Relaxed structures from a DFT study of interstitial H in amorphous In-Ga-Zn oxide (In:Ga:Zn = 1:1:2)

They can include metastable forms and reference structures, such as a clean host or a free molecule. Learned potentials proposed many of the starting structures, and made any amorphous part.

A periodic cell (Ga18HIn18O90Zn36, charge -1), relaxed in r2SCAN:
163
Lattice="12.801 0 0 0 12.801 0 0 0 12.801" pbc="T T T"
O 1.95 3.694 0.143
O 10.545 6.284 0.076
In 4.107 8.533 0.086
Zn 1.416 7.299 0.265
O 3.594 0.668 0.434
O 8.82 11.586 0.444
O 8.792 2.044 0.494
Zn 3.501 4.774 0.568
O 10.307 8.936 0.594
O 5.485 10.102 0.567
H 6.502 12.398 0.571
O 6.08 2.391 0.682
O 2.196 9.187 0.792
Zn 0.566 2.584 0.927
O 7.548 4.909 0.95
O 11.113 0.322 1.226
Zn 5.367 0.589 1.17
Zn 11.753 5.28 1.189
O 0.165 11.037 1.357
Ga 7.592 3.141 1.505
O 11.783 3.477 1.495
O 0.396 6.483 1.596
Zn 9.572 7.387 1.611
O 7.656 7.725 1.711
Zn 11.31 10.006 1.748
O 0.91 0.959 1.908
Ga 2.685 0.616 2.036
In 10.375 2.084 1.968
O 4.804 7.794 1.954
O 4.667 4.693 2.132
Zn 6.265 9.576 2.216
In 6.257 6.148 2.292
Zn 8.845 11.661 2.321
Ga 12.384 12.572 2.529
O 2.978 11.631 2.568
In 1.579 10.073 2.723
O 8.927 3.274 2.83
O 10.665 6.356 2.886
O 5.565 12.671 3.007
O 3.489 1.829 3.088
Ga 12.402 7.09 3.131
O 12.449 8.948 3.086
O 7.792 10.274 3.154
O 10.699 11.34 3.188
Ga 4.424 3.31 3.333
O 8.381 0.429 3.451
O 11.447 1.184 3.703
Ga 4.208 8.254 3.663
Ga 4.327 11.56 3.845
O 6.203 2.725 3.863
O 7.604 5.511 3.933
O 5.103 9.869 3.89
Ga 6.663 0.893 4.046
O 2.452 8.625 4.007
O 0.501 11.636 4.029
In 9.671 4.816 4.059
O 5.141 6.815 4.314
O 11.617 3.973 4.631
In 10.02 0.062 4.742
O 0.36 6.48 4.655
In 11.834 10.203 4.741
O 3.546 4.045 4.846
Ga 8.194 9.729 4.767
Ga 12.29 2.302 4.915
O 9.969 9.131 4.856
O 1.239 1.775 5.135
Zn 7.013 3.928 5.171
Zn 6.805 6.669 5.263
O 3.394 12.025 5.365
Zn 1.551 12.609 5.429
O 6.119 0.331 5.748
Zn 4.282 5.606 5.658
O 10.165 6.162 5.827
In 1.535 7.755 5.78
O 7.728 8.205 5.835
Ga 2.428 2.993 5.872
O 8.803 3.671 5.856
In 12.275 5.288 6.137
Ga 9.619 7.839 6.091
O 10.985 11.571 6.117
O 0.182 9.257 6.194
O 8.882 0.681 6.313
O 7.967 10.691 6.411
O 11.508 1.734 6.51
O 6.114 5.254 6.495
O 3.279 6.972 6.522
Zn 4.315 0.305 6.621
Ga 7.448 12.514 6.809
O 1.177 3.982 6.892
O 3.598 2.133 6.999
Zn 9.663 2.299 7.015
Zn 9.382 4.943 7.19
Zn 9.834 10.549 7.341
Zn 6.877 9.344 7.43
O 0.956 12.273 7.444
Zn 11.794 0.008 7.527
O 0.382 6.678 7.48
Zn 0.902 10.386 7.567
O 10.079 8.572 7.716
O 11.172 4.346 7.755
Zn 12.609 2.872 7.918
Zn 3.763 7.945 8.048
Zn 6.584 5.98 8.235
Zn 11.941 7.922 8.248
O 2.475 9.494 8.302
O 5.164 9.397 8.358
Zn 1.547 5.237 8.495
O 4.323 12.725 8.522
O 7.372 12.325 8.574
O 8.404 5.425 8.724
O 7.325 7.961 8.714
O 10.465 11.64 8.816
O 9.368 2.065 8.949
O 12.405 1.245 9.035
In 3.831 2.211 9.022
O 12.672 9.538 9.113
Zn 1.183 0.093 9.392
O 2.531 6.729 9.385
In 3.794 10.833 9.367
Zn 8.962 0.093 9.551
Zn 8.529 3.646 9.63
Zn 11.422 5.104 9.604
O 5.235 6.338 9.604
In 9.143 7.54 9.594
O 0.25 4.063 9.659
O 2.983 4.111 9.67
Zn 6.012 0.178 9.79
O 11.146 6.947 9.859
In 1.676 8.499 10.022
Ga 11.331 10.496 9.992
In 5.831 8.472 10.197
O 2.418 1.345 10.291
O 5.451 2.011 10.285
In 11.111 2.206 10.407
Ga 3.662 5.682 10.559
O 10.101 9.269 10.65
O 2.019 11.469 10.665
O 10.208 4.056 10.796
O 3.688 9.062 10.786
In 1.499 3.106 11.033
O 4.926 11.724 10.967
O 7.365 3.998 11.128
O 10.105 0.543 11.19
O 7.462 12.678 11.186
Zn 6.362 5.753 11.293
O 8.191 6.813 11.346
O 7.287 9.722 11.393
O 12.106 11.279 11.439
Zn 3.308 0 11.528
Ga 5.857 3.036 11.746
O 0.402 8.389 11.697
O 4.762 4.549 11.789
Zn 11.239 7.846 11.791
O 12.666 1.909 11.852
O 5.698 7.438 12.038
Ga 6.343 11.252 12.132
In 9.012 5.055 12.214
Zn 9.201 10.085 12.151
Zn 11.797 0.163 12.274
O 2.993 6.474 12.255
In 1.003 10.442 12.302
Ga 8.702 0.438 12.408
Zn 7.379 8.159 12.679

A periodic cell (Ga18HIn18O90Zn36, charge -1), relaxed in HSE06:
163
Lattice="12.801 0 0 0 12.801 0 0 0 12.801" pbc="T T T"
O 1.956 3.683 0.122
O 10.54 6.272 0.069
In 4.113 8.539 0.085
Zn 1.425 7.306 0.266
O 3.608 0.65 0.444
O 8.824 2.024 0.49
O 8.846 11.586 0.455
Zn 3.508 4.761 0.561
O 10.306 8.929 0.597
O 5.5 10.083 0.563
H 6.52 12.37 0.59
O 6.116 2.383 0.666
O 2.204 9.197 0.78
Zn 0.574 2.584 0.92
O 7.574 4.905 0.935
O 11.134 0.33 1.231
Zn 5.382 0.589 1.175
Zn 11.75 5.284 1.196
O 0.17 11.03 1.349
Ga 7.632 3.138 1.462
O 11.793 3.478 1.495
O 0.386 6.498 1.591
Zn 9.568 7.373 1.601
O 7.648 7.697 1.706
Zn 11.303 10.016 1.75
O 0.921 0.957 1.9
O 4.804 7.784 1.944
Ga 2.693 0.619 2.036
In 10.399 2.088 1.96
O 4.681 4.684 2.139
Zn 6.247 9.566 2.231
In 6.26 6.132 2.289
Zn 8.808 11.651 2.335
Ga 12.399 12.578 2.524
O 2.961 11.635 2.582
In 1.574 10.074 2.709
O 8.938 3.264 2.814
O 10.661 6.344 2.883
O 5.544 12.681 3.025
O 3.47 1.857 3.071
Ga 12.391 7.096 3.124
O 12.439 8.951 3.088
O 7.782 10.246 3.172
O 10.682 11.338 3.19
Ga 4.422 3.316 3.357
O 8.353 0.408 3.477
Ga 4.194 8.247 3.644
O 11.44 1.187 3.707
O 6.171 2.713 3.93
O 7.602 5.499 3.926
O 5.07 9.868 3.882
Ga 4.31 11.562 3.852
O 2.438 8.615 3.969
O 0.493 11.641 4.015
Ga 6.643 0.89 4.07
In 9.664 4.803 4.057
O 5.136 6.821 4.301
O 11.607 3.973 4.641
O 0.345 6.481 4.646
In 10.017 0.057 4.724
In 11.837 10.214 4.731
Ga 8.204 9.728 4.785
Ga 12.282 2.304 4.919
O 3.537 4.051 4.864
O 9.976 9.145 4.886
O 1.23 1.786 5.147
Zn 7.007 3.933 5.192
Zn 6.803 6.671 5.24
O 3.391 12.039 5.371
Zn 1.546 12.615 5.425
Zn 4.273 5.629 5.656
In 1.519 7.758 5.745
O 6.12 0.315 5.77
O 10.161 6.166 5.813
O 7.734 8.199 5.835
Ga 2.423 2.998 5.886
O 8.802 3.672 5.858
In 12.274 5.291 6.129
Ga 9.62 7.837 6.096
O 10.988 11.578 6.098
O 0.223 9.289 6.156
O 8.89 0.665 6.3
O 7.966 10.683 6.424
O 11.509 1.742 6.513
O 6.107 5.279 6.492
O 3.265 7.015 6.493
Zn 4.315 0.304 6.642
Ga 7.461 12.509 6.812
O 1.171 3.992 6.889
O 3.583 2.135 7.022
Zn 9.658 2.286 7.004
Zn 9.395 4.949 7.18
Zn 9.859 10.544 7.327
Zn 6.877 9.335 7.437
Zn 11.799 0.018 7.524
O 0.369 6.686 7.458
O 0.946 12.268 7.456
Zn 0.906 10.376 7.574
O 10.079 8.562 7.719
O 11.179 4.364 7.751
Zn 12.6 2.889 7.918
Zn 3.738 7.972 8.03
Zn 6.588 5.973 8.24
Zn 11.934 7.902 8.276
O 2.481 9.519 8.337
O 5.165 9.39 8.373
Zn 1.534 5.251 8.497
O 4.312 12.713 8.541
O 7.379 12.352 8.574
O 8.405 5.417 8.713
O 7.329 7.962 8.727
O 10.482 11.629 8.81
O 9.377 2.068 8.944
O 12.406 1.267 9.04
In 3.83 2.228 9.034
O 12.677 9.521 9.116
Zn 1.192 0.108 9.387
O 2.533 6.742 9.379
In 3.802 10.834 9.391
Zn 8.974 0.092 9.545
Zn 8.532 3.646 9.625
Zn 11.41 5.094 9.612
O 5.237 6.329 9.608
In 9.138 7.554 9.604
O 0.259 4.089 9.665
O 2.983 4.116 9.677
Zn 6.013 0.181 9.796
O 11.122 6.939 9.868
In 1.695 8.503 10.034
Ga 11.343 10.489 9.99
In 5.828 8.459 10.194
O 2.419 1.362 10.29
O 5.452 2.022 10.274
In 11.103 2.194 10.409
Ga 3.659 5.685 10.557
O 10.108 9.273 10.648
O 2.027 11.475 10.69
O 10.208 4.04 10.801
O 3.694 9.063 10.794
In 1.488 3.111 11.023
O 4.934 11.725 10.975
O 7.371 3.995 11.126
O 10.105 0.536 11.185
O 7.464 12.665 11.198
Zn 6.356 5.747 11.287
O 8.184 6.812 11.337
O 7.289 9.711 11.398
O 12.12 11.279 11.429
Zn 3.313 0.013 11.529
Ga 5.865 3.038 11.739
O 0.415 8.398 11.689
O 12.66 1.915 11.839
O 4.769 4.542 11.788
Zn 11.24 7.849 11.797
O 5.681 7.437 12.021
Ga 6.347 11.242 12.13
In 9.011 5.069 12.189
O 2.992 6.467 12.246
Zn 9.199 10.078 12.155
Zn 11.797 0.16 12.272
In 1.005 10.443 12.299
Ga 8.709 0.421 12.409
Zn 7.352 8.146 12.681

A periodic cell (Ga18HIn18O90Zn36, charge -1), relaxed in r2SCAN:
163
Lattice="12.801 0 0 0 12.801 0 0 0 12.801" pbc="T T T"
O 2.031 3.605 0.093
O 10.566 6.274 0.12
In 4.126 8.552 0.095
O 6.046 2.37 0.278
Zn 1.457 7.279 0.27
O 3.553 0.468 0.361
O 8.818 2.099 0.391
O 8.692 11.614 0.455
Zn 3.567 4.693 0.559
O 10.304 8.953 0.603
O 5.494 10.228 0.608
O 7.384 4.925 0.795
O 2.219 9.197 0.8
Zn 0.622 2.55 0.894
O 11.063 0.326 1.216
Zn 11.78 5.269 1.233
Zn 5.146 1.076 1.335
Ga 7.504 3.093 1.372
O 11.862 3.456 1.433
O 0.176 11.05 1.357
O 0.429 6.477 1.608
Zn 9.601 7.395 1.629
O 7.675 7.721 1.716
Zn 11.332 9.995 1.758
In 10.376 2.136 1.916
Ga 2.642 0.529 1.959
O 0.898 0.962 1.957
O 4.868 7.855 1.962
O 4.733 4.652 2.147
Zn 6.341 9.565 2.206
Zn 8.884 11.73 2.34
In 6.266 6.15 2.352
H 6.861 2.166 2.487
O 9.068 3.567 2.541
Ga 12.343 12.568 2.531
O 3.707 1.891 2.619
O 3.005 11.61 2.569
In 1.598 10.074 2.735
O 10.698 6.399 2.909
O 5.646 12.711 2.897
Ga 12.444 7.093 3.141
O 12.481 8.95 3.08
O 7.85 10.299 3.155
O 10.736 11.349 3.176
Ga 4.416 3.336 3.433
O 8.443 0.473 3.533
O 11.43 1.198 3.67
Ga 4.238 8.297 3.673
Ga 4.424 11.592 3.775
O 5.169 9.893 3.88
Ga 6.676 0.97 4.019
In 9.662 4.841 4.04
O 7.563 5.49 3.978
O 2.485 8.648 4.04
O 0.518 11.632 4.024
O 5.116 6.825 4.333
O 5.882 2.667 4.447
O 11.628 3.976 4.607
O 0.396 6.483 4.663
In 11.861 10.194 4.732
In 10.054 0.094 4.802
Ga 12.321 2.309 4.848
O 3.37 4.11 4.777
Ga 8.202 9.761 4.784
O 9.98 9.156 4.882
O 1.273 1.773 5.034
Zn 6.971 3.942 5.332
Zn 6.775 6.675 5.304
O 3.455 12.11 5.258
Zn 1.596 12.596 5.395
O 6.203 0.17 5.694
Zn 4.257 5.582 5.66
O 8.819 3.668 5.824
O 10.167 6.165 5.798
In 1.563 7.747 5.817
O 7.733 8.211 5.825
Ga 2.378 3.003 5.864
In 12.275 5.282 6.114
Ga 9.622 7.839 6.086
O 11.025 11.556 6.104
O 0.182 9.231 6.194
O 11.555 1.71 6.449
Zn 4.409 0.319 6.541
O 8.968 0.633 6.462
O 8.006 10.673 6.468
O 6.074 5.301 6.559
O 3.228 6.867 6.592
O 3.597 2.119 6.894
O 1.137 3.941 6.904
Ga 7.483 12.489 6.867
Zn 9.73 2.343 6.968
Zn 9.382 4.966 7.159
Zn 9.884 10.505 7.319
Zn 6.89 9.305 7.433
O 1.014 12.229 7.403
O 0.356 6.638 7.483
Zn 11.859 12.774 7.475
Zn 0.926 10.34 7.567
O 11.161 4.333 7.73
O 10.089 8.537 7.725
Zn 12.575 2.828 7.906
Zn 3.804 7.716 8.171
Zn 6.564 5.984 8.33
Zn 11.944 7.891 8.258
O 2.487 9.359 8.258
O 5.193 9.38 8.337
O 4.342 12.681 8.431
Zn 1.501 5.188 8.504
O 8.416 5.449 8.692
O 7.341 7.943 8.745
O 7.457 12.379 8.671
O 10.535 11.601 8.779
O 9.478 2.128 8.911
In 3.787 2.174 8.906
O 12.394 1.176 9.015
O 12.681 9.511 9.116
In 3.792 10.769 9.213
Zn 9.159 0.177 9.331
Zn 1.172 0.037 9.374
O 5.004 6.504 9.405
O 2.337 6.637 9.528
Zn 8.584 3.682 9.592
O 2.964 4.065 9.63
Zn 11.439 5.095 9.581
In 9.149 7.515 9.625
O 0.194 3.942 9.667
Zn 5.986 0.153 9.781
O 5.572 2.083 9.899
O 11.156 6.93 9.885
In 1.669 8.509 10.045
Ga 11.338 10.459 9.994
O 2.453 1.277 10.239
In 5.821 8.432 10.183
In 11.147 2.193 10.422
Ga 3.64 5.679 10.553
O 1.978 11.374 10.584
O 10.094 9.265 10.674
O 10.248 4.047 10.8
O 3.689 9.015 10.795
O 4.884 11.602 10.836
In 1.531 3.032 10.996
O 7.396 4.041 11.037
O 9.97 0.508 11.128
Ga 5.868 3.024 11.416
O 8.245 6.79 11.402
O 7.298 9.695 11.371
Zn 3.294 12.664 11.449
O 12.074 11.257 11.453
O 7.01 0 11.596
O 4.765 4.55 11.665
O 0.399 8.388 11.737
O 12.684 1.815 11.836
Zn 6.409 5.666 11.835
Zn 11.245 7.829 11.814
O 5.726 7.452 12.048
Ga 6.272 11.151 12.039
In 9.079 5.003 12.234
Zn 9.219 10.124 12.182
Zn 11.707 0.125 12.265
O 3.054 6.445 12.33
In 0.993 10.434 12.309
Ga 8.589 0.465 12.386
Zn 7.456 8.145 12.663

A periodic cell (Ga18HIn18O90Zn36, charge -1), relaxed in HSE06:
163
Lattice="12.801 0 0 0 12.801 0 0 0 12.801" pbc="T T T"
O 2.032 3.594 0.073
O 10.553 6.258 0.111
In 4.133 8.559 0.092
O 6.068 2.355 0.266
Zn 1.465 7.289 0.272
O 3.558 0.455 0.374
O 8.828 2.078 0.41
Zn 3.562 4.69 0.548
O 8.722 11.614 0.466
O 10.304 8.947 0.605
O 5.509 10.212 0.599
O 7.402 4.911 0.791
O 2.227 9.207 0.787
Zn 0.624 2.549 0.887
O 11.089 0.341 1.219
Zn 11.778 5.277 1.235
Zn 5.141 1.095 1.344
O 0.181 11.044 1.349
Ga 7.519 3.081 1.374
O 11.871 3.463 1.429
O 0.42 6.494 1.603
Zn 9.595 7.383 1.619
O 7.664 7.697 1.708
Zn 11.329 10.002 1.76
In 10.399 2.146 1.903
O 4.865 7.847 1.948
Ga 2.646 0.53 1.962
O 0.906 0.962 1.956
O 4.733 4.653 2.15
Zn 6.324 9.555 2.219
In 6.266 6.139 2.349
Zn 8.852 11.716 2.357
H 6.839 2.197 2.498
Ga 12.35 12.573 2.529
O 3.7 1.902 2.618
O 9.084 3.543 2.559
O 2.987 11.614 2.585
In 1.591 10.074 2.719
O 10.697 6.392 2.905
O 5.625 12.718 2.923
Ga 12.435 7.1 3.135
O 12.473 8.956 3.083
O 7.841 10.268 3.172
O 10.727 11.352 3.175
Ga 4.42 3.336 3.437
O 8.413 0.442 3.561
O 11.423 1.203 3.674
Ga 4.226 8.29 3.652
Ga 4.405 11.59 3.783
O 5.138 9.89 3.87
Ga 6.659 0.957 4.047
In 9.665 4.833 4.038
O 7.568 5.486 3.967
O 2.473 8.636 4
O 0.51 11.637 4.01
O 5.119 6.83 4.31
O 5.885 2.663 4.447
O 11.627 3.979 4.618
O 0.384 6.487 4.656
In 11.866 10.207 4.726
In 10.052 0.091 4.785
O 3.383 4.101 4.792
Ga 8.213 9.758 4.801
Ga 12.314 2.312 4.852
O 9.989 9.171 4.91
O 1.265 1.782 5.043
Zn 6.972 3.948 5.329
Zn 6.777 6.679 5.282
O 3.45 12.113 5.268
Zn 1.59 12.6 5.39
O 6.198 0.179 5.728
Zn 4.251 5.605 5.65
O 8.818 3.672 5.828
O 10.167 6.171 5.787
In 1.553 7.75 5.784
O 7.742 8.207 5.826
Ga 2.377 3.005 5.872
In 12.279 5.286 6.11
Ga 9.627 7.839 6.091
O 11.028 11.565 6.087
O 0.225 9.262 6.159
O 8.975 0.621 6.445
O 11.555 1.719 6.451
O 6.072 5.317 6.546
O 8.004 10.669 6.476
Zn 4.398 0.313 6.566
O 3.232 6.922 6.556
O 3.575 2.116 6.922
O 1.136 3.951 6.899
Ga 7.494 12.487 6.869
Zn 9.723 2.331 6.959
Zn 9.395 4.972 7.15
Zn 9.903 10.504 7.306
Zn 6.894 9.3 7.444
O 1.004 12.223 7.415
O 0.35 6.648 7.464
Zn 11.864 12.786 7.47
Zn 0.937 10.329 7.576
O 11.169 4.35 7.728
O 10.093 8.532 7.726
Zn 12.569 2.846 7.906
Zn 3.787 7.722 8.169
Zn 6.566 5.979 8.323
Zn 11.939 7.873 8.284
O 2.499 9.383 8.296
O 5.2 9.378 8.358
Zn 1.486 5.199 8.511
O 4.331 12.668 8.452
O 8.417 5.442 8.681
O 7.463 12.394 8.669
O 7.347 7.941 8.755
O 10.549 11.594 8.775
O 9.482 2.127 8.906
In 3.787 2.194 8.92
O 12.395 1.198 9.018
O 12.687 9.496 9.12
In 3.807 10.766 9.236
Zn 9.17 0.171 9.329
Zn 1.183 0.05 9.368
O 5.003 6.501 9.398
O 2.347 6.653 9.514
Zn 8.585 3.682 9.586
O 2.965 4.072 9.639
Zn 11.423 5.082 9.591
In 9.144 7.52 9.632
O 0.208 3.971 9.669
Zn 5.988 0.154 9.783
O 5.561 2.082 9.908
O 11.134 6.92 9.892
Ga 11.347 10.451 9.991
In 1.687 8.512 10.056
O 2.452 1.296 10.236
In 5.818 8.413 10.179
In 11.136 2.181 10.419
Ga 3.641 5.682 10.549
O 1.98 11.383 10.614
O 10.097 9.265 10.668
O 10.245 4.027 10.807
O 3.697 9.014 10.805
O 4.888 11.606 10.845
In 1.519 3.039 10.987
O 7.399 4.035 11.033
O 9.969 0.512 11.13
Ga 5.875 3.025 11.418
O 8.24 6.783 11.394
O 7.3 9.68 11.374
O 12.075 11.251 11.449
Zn 3.297 12.681 11.451
O 7.032 12.772 11.595
O 4.77 4.545 11.661
O 0.41 8.395 11.728
O 12.675 1.823 11.819
Zn 6.407 5.656 11.842
Zn 11.243 7.83 11.817
O 5.712 7.443 12.032
Ga 6.275 11.136 12.028
In 9.071 5.008 12.214
Zn 9.221 10.118 12.183
Zn 11.709 0.123 12.261
O 3.047 6.437 12.315
In 0.99 10.434 12.305
Ga 8.595 0.455 12.395
Zn 7.435 8.127 12.658

A periodic cell (Ga18HIn18O90Zn36, charge -1), relaxed in r2SCAN:
163
Lattice="12.801 0 0 0 12.801 0 0 0 12.801" pbc="T T T"
O 10.551 6.267 0.06
O 3.499 0.457 0.205
O 1.886 3.559 0.154
Zn 1.359 7.323 0.257
In 4.102 8.508 0.253
O 8.684 11.549 0.401
O 5.989 2.483 0.607
Zn 3.425 4.706 0.561
O 10.498 8.91 0.634
O 5.376 10.293 0.587
O 8.607 1.912 0.702
Zn 0.394 2.547 0.926
O 7.501 4.872 0.905
O 2.159 9.15 0.901
Zn 5.103 0.912 1.207
Zn 11.711 5.215 1.204
O 10.976 0.242 1.34
O 11.587 3.394 1.445
O 0.149 11.057 1.48
Ga 7.467 3.151 1.616
O 0.392 6.391 1.576
Zn 9.646 7.386 1.567
O 7.77 7.761 1.552
Ga 2.569 0.593 1.808
Zn 11.367 9.909 1.929
O 0.83 0.992 1.996
In 10.221 1.996 2.135
O 4.633 4.851 2.127
In 6.337 6.246 2.055
O 4.976 7.968 2.198
Zn 6.316 9.76 2.172
Zn 9.013 11.737 2.265
O 3.695 1.871 2.54
O 2.995 11.697 2.486
Ga 12.33 12.559 2.627
O 8.896 3.393 2.847
In 1.647 10.097 2.78
O 5.74 12.754 2.805
O 10.702 6.347 2.873
O 7.939 10.264 3.002
Ga 12.458 7.027 3.128
O 12.592 8.883 3.141
Ga 4.44 3.365 3.213
O 10.749 11.276 3.283
O 8.534 0.5 3.45
O 6.3 2.802 3.565
Ga 4.384 11.804 3.687
O 11.407 1.104 3.816
O 7.487 5.633 3.844
Ga 6.793 0.964 3.942
Ga 4.323 8.506 3.872
O 5.193 10.15 3.93
In 9.683 4.873 4.054
O 0.583 11.615 4.068
O 2.539 8.771 4.193
O 11.634 3.958 4.603
O 0.431 6.402 4.643
Ga 8.444 9.738 4.603
O 10.154 8.973 4.727
O 3.649 3.952 4.826
In 11.951 10.157 4.788
Ga 12.314 2.289 4.91
In 9.975 12.716 4.927
O 4.985 7.289 5.011
O 1.3 1.822 5.06
Zn 7.018 3.995 5.055
Zn 6.799 6.762 5.225
O 3.507 12.385 5.18
Zn 1.606 12.649 5.426
O 6.259 0.607 5.679
Zn 4.297 5.585 5.704
H 5.816 10.676 5.695
O 8.795 3.723 5.782
O 10.167 6.153 5.809
In 1.548 7.699 5.793
O 7.832 8.313 5.765
Ga 2.455 2.99 5.904
O 8.616 11.045 5.897
In 12.272 5.246 6.138
Ga 9.693 7.854 6.084
O 11.268 11.577 6.177
O 0.197 9.174 6.261
O 8.945 0.692 6.522
O 6.15 5.246 6.455
Zn 4.468 0.387 6.611
O 11.611 1.81 6.562
O 6.126 10.824 6.614
Ga 7.429 12.39 6.738
O 2.977 6.502 6.797
Zn 9.723 2.383 6.944
O 1.219 3.956 6.946
O 3.631 2.131 7.074
Zn 9.362 4.962 7.174
Zn 6.702 9.095 7.296
Zn 9.968 10.553 7.28
O 1.093 12.297 7.401
Zn 11.917 0.048 7.504
O 0.317 6.652 7.472
Zn 0.872 10.417 7.548
O 11.16 4.365 7.748
O 10.12 8.589 7.709
Zn 12.622 2.86 7.992
Zn 3.595 7.824 8.05
Zn 1.786 5.495 8.235
Zn 6.554 5.978 8.24
O 2.504 9.576 8.186
Zn 12.002 7.935 8.329
O 5.012 9.086 8.323
In 4.153 11.073 8.313
O 7.399 12.456 8.599
O 8.383 5.416 8.701
O 7.271 7.894 8.674
O 10.448 11.61 8.817
O 9.477 2.176 8.905
O 12.376 1.091 9.097
In 3.77 2.538 9.057
O 12.67 9.608 9.14
Zn 9.138 0.246 9.231
Zn 1.179 0.002 9.392
O 2.458 6.931 9.525
Zn 8.533 3.674 9.631
Zn 11.405 5.081 9.613
In 9.101 7.541 9.563
O 2.753 4.265 9.674
O 5.182 6.286 9.674
O 12.747 3.703 9.835
Zn 6.126 0.261 9.883
O 11.121 6.924 9.851
Ga 11.258 10.454 9.994
O 5.451 2.072 10.125
In 1.862 8.928 10.114
O 2.481 1.294 10.157
In 5.65 8.398 10.219
In 11.119 2.218 10.444
O 4.847 11.631 10.472
Ga 3.531 5.781 10.642
O 10.031 9.209 10.672
O 10.147 4.057 10.841
O 1.718 11.324 10.769
O 3.755 9.022 11.038
In 1.427 2.932 11.064
O 7.313 4.004 11.093
O 9.8 0.601 11.165
O 7.073 9.66 11.213
Zn 6.295 5.738 11.336
O 8.151 6.792 11.3
Zn 3.267 12.476 11.306
Ga 5.818 3.046 11.667
O 4.63 4.48 11.729
Zn 11.283 7.782 11.743
O 0.411 8.436 11.689
O 11.676 11.125 11.665
O 6.777 0.024 11.784
O 12.601 1.699 11.919
Ga 6.064 11.077 11.878
In 8.978 5.07 12.217
Zn 11.511 0.121 12.324
O 5.702 7.348 12.274
Zn 9.619 10.224 12.274
Ga 8.452 0.426 12.438
O 2.954 6.429 12.377
In 0.769 10.429 12.431
Zn 7.46 8.236 12.531
